Relaxed surfaces of HfTi2PdS6 (P312)

Miller indices refer to the conventional cell with roughly a = 6.1 Å, c = 5.9 Å. A slab's termination, or an adsorbate's site, needn't be the most stable one. Unless it was free, the lattice is the bulk crystal's, which may come from another functional.

A (0001) slab (6 Hf, 6 Pd, 36 S and 12 Ti atoms), relaxed in r2SCAN:
60
Lattice="6.0574 0 0 0 10.4918 0 0 0 33.0006" pbc="T T F"
Pd 3.03 8.749 7.883
S 4.012 0.112 9.034
S 4.118 6.953 9.028
S 0.928 8.683 9.031
S 1.065 1.806 9.08
S 4.077 3.437 9.082
S 0.962 5.243 9.072
Ti 0.024 3.506 10.415
Ti 3.015 8.737 10.415
Hf 6.055 0.021 10.489
Hf 3.037 5.224 10.493
Ti 6.045 6.993 10.531
Ti 3.045 1.75 10.557
S 5.029 1.792 11.936
S 1.993 3.454 11.935
S 5.104 5.247 11.926
S 2.008 7.067 11.895
S 4.994 8.7 11.896
S 2.084 10.462 11.906
Pd 6.049 3.504 13.489
Pd 3.039 8.737 13.548
S 3.991 0.012 15.066
S 1.039 1.792 15.068
S 4.061 3.449 15.071
S 0.957 5.246 15.068
S 4.073 7.025 15.066
S 1.022 8.693 15.062
Ti 3.03 1.747 16.5
Ti 0 3.495 16.513
Hf 3.027 5.244 16.501
Ti 6.057 6.993 16.5
Ti 3.028 8.741 16.488
Hf 0.002 10.49 16.499
S 2.072 0 17.933
S 5.013 1.779 17.934
S 2.006 3.447 17.938
S 5.095 5.258 17.935
S 1.99 7.038 17.933
S 5.025 8.695 17.929
Pd 6.047 3.491 19.453
Pd 3.038 8.75 19.511
S 3.982 0.002 21.075
S 1.02 1.821 21.105
S 4.092 3.455 21.104
S 0.945 5.216 21.095
S 4.057 7.037 21.064
S 1.036 8.7 21.065
Ti 6.041 6.996 22.444
Ti 3.041 1.748 22.47
Hf 3.032 5.267 22.512
Hf 6.049 10.47 22.507
Ti 0.014 3.491 22.585
Ti 3.005 8.752 22.586
S 1.964 7.052 23.92
S 5.009 8.683 23.919
S 2.067 10.489 23.928
S 4.968 1.707 23.973
S 2.101 3.437 23.969
S 5.074 5.358 23.967
Pd 6.056 3.503 25.117

A (0001) slab (3 Hf, 3 Pd, 18 S and 6 Ti atoms), relaxed in r2SCAN with the first 14 atoms held:
30
Lattice="6.0574 0 0 -3.0287 5.2459 0 0 0 31.4336" pbc="T T F"
Pd 0 3.497 11.933
S 3.988 0.007 13.5
S 1.04 1.789 13.5
S 4.058 3.451 13.5
Hf 0 0 14.933
Ti 3.029 1.749 14.933
Ti 0 3.497 14.933
S 2.069 0.007 16.367
S 5.017 1.789 16.367
S 2 3.451 16.367
Pd 0 3.497 17.933
S 3.988 0.007 19.5
S 1.04 1.789 19.5
S 4.058 3.451 19.5
S 3.966 0.015 7.526
S 1.059 1.804 7.526
S 4.062 3.427 7.526
Hf 0 0 8.911
Ti 0 3.497 8.856
Ti 3.029 1.749 9.025
S -1.027 1.788 10.375
S 1.994 3.462 10.375
S -0.966 5.241 10.375
Hf 0 0 20.913
Ti 3.029 1.749 20.897
Ti 0 3.497 20.97
S 2.034 0.084 22.379
S 4.968 1.72 22.379
S 2.084 3.442 22.379
Pd 0 3.497 23.532

A (2-1-12) slab (5 Hf, 5 Pd, 30 S and 10 Ti atoms), relaxed in r2SCAN:
50
Lattice="8.5261 0 0 0 10.4918 0 0 0 24.2117" pbc="T T F"
S 0.501 7.045 7.541
S 0.557 0.007 7.566
S 0.5 3.442 7.597
S 3.826 7.077 7.842
S 3.792 0.041 7.914
S 3.858 3.364 7.899
Ti 2.158 1.745 8.121
Hf 2.221 5.208 8.084
Ti 2.232 8.803 8.131
S 6.814 5.119 9.556
S 6.752 8.851 9.608
S 6.794 1.8 9.7
Pd 5.386 6.968 9.749
Pd 4.35 1.658 9.776
Ti 8.27 7.008 9.802
Hf 8.511 0.027 10.049
Ti 8.488 3.486 10.068
S 1.725 8.715 10.345
S 1.735 1.804 10.409
S 1.649 5.238 10.386
S 4.618 0 11.683
S 4.547 3.482 11.765
S 4.498 7.059 11.964
Ti 6.293 1.754 12.106
Hf 6.293 5.265 12.106
Pd 2.03 7.008 12.106
Ti 6.293 8.735 12.106
S 8.089 7.059 12.247
S 8.04 3.482 12.446
S 7.969 0 12.528
S 2.326 1.804 13.803
S 2.412 5.238 13.826
S 2.335 8.715 13.866
Ti 4.099 3.486 14.144
Hf 4.076 0.027 14.163
Pd 8.237 1.658 14.436
Ti 4.317 7.008 14.41
S 5.793 1.8 14.512
Pd 7.201 6.968 14.462
S 5.835 8.851 14.604
S 5.773 5.119 14.656
Ti 1.902 1.745 16.091
Hf 1.84 5.208 16.128
Ti 1.828 8.803 16.081
S 0.269 0.041 16.297
S 0.203 3.364 16.312
S 0.235 7.077 16.37
S 3.504 0.007 16.646
S 3.561 3.442 16.615
S 3.56 7.045 16.671

A (10-11) slab (3 Hf, 3 Pd, 18 S and 6 Ti atoms), relaxed in r2SCAN with the first 10 atoms held:
30
Lattice="6.0574 0 0 3.0287 7.97 0 0 0 27.4835" pbc="T T F"
S 2 0.962 12.085
Ti 6.057 6.733 12.423
S 7.017 4.507 12.791
Pd 6.057 2.172 13.081
S 8.046 7.838 13.336
Hf 3.029 5.582 13.739
S 4.058 3.321 14.148
S 5.098 6.665 14.678
Ti 6.057 4.431 15.056
S 1.04 2.227 15.399
S 4.167 1.76 7.531
Ti 5.962 2.078 8.795
S 0.955 0.042 8.851
S 1.687 3.471 9.023
Hf 2.948 1.397 9.687
S 6.99 7.072 10.099
S 5.033 2.234 10.844
Pd 2.025 5.111 10.778
Ti 3.009 7.744 11.134
S 4.204 5.676 11.397
S 8.061 5.519 16.055
Ti 3.031 3.347 16.283
S 4.069 1.034 16.607
Pd 6.034 6.726 16.995
S 5.093 4.336 17.292
Hf 6.129 2.011 17.79
S 4.357 7.794 18.382
S 2.091 3.256 18.605
Ti 3.122 1.203 18.673
S 4.932 1.573 19.929

A (10-12) slab (4 Hf, 4 Pd, 24 S and 8 Ti atoms), relaxed in r2SCAN with the first 18 atoms held:
40
Lattice="6.0574 0 0 0 12.0863 0 0 0 27.0803" pbc="T T F"
Ti 3.029 7.475 11.368
S 2 9.664 11.767
S 1.029 3.688 11.884
Hf 0 5.958 12.236
S 5.017 8.222 12.592
S 4.069 2.245 12.709
Ti 3.029 4.44 13.104
Pd 0 10.483 13.104
S 2.069 6.675 13.477
S 0.959 0.698 13.593
Ti 0 2.922 13.973
S 5.029 5.111 14.372
S 4.058 11.22 14.488
Hf 3.029 1.404 14.841
S 1.988 3.668 15.197
S 1.04 9.777 15.313
Pd 3.029 5.929 15.709
Ti 0 11.972 15.709
S 4.317 11.89 7.718
Pd 0.032 7.862 8.276
S 1.097 9.971 8.262
Ti 0.077 11.859 9.014
S 3.95 8.378 9.285
Hf 3.082 10.782 9.587
S 1.88 0.942 9.748
S 1.074 6.745 10.1
Ti 0.006 8.92 10.562
Pd 2.888 2.889 10.696
S 3.989 5.224 10.957
S 5.126 11.23 10.975
S 4.072 8.195 16.041
S 5.115 2.087 16.075
Ti 3.051 10.513 16.483
S 2.002 0.512 16.976
S 1.334 6.459 17.35
Hf 0.062 8.746 17.476
S 5.076 11.063 17.749
Ti 3.122 7.675 18.059
S 2.097 9.637 18.652
S 4.94 7.614 19.354
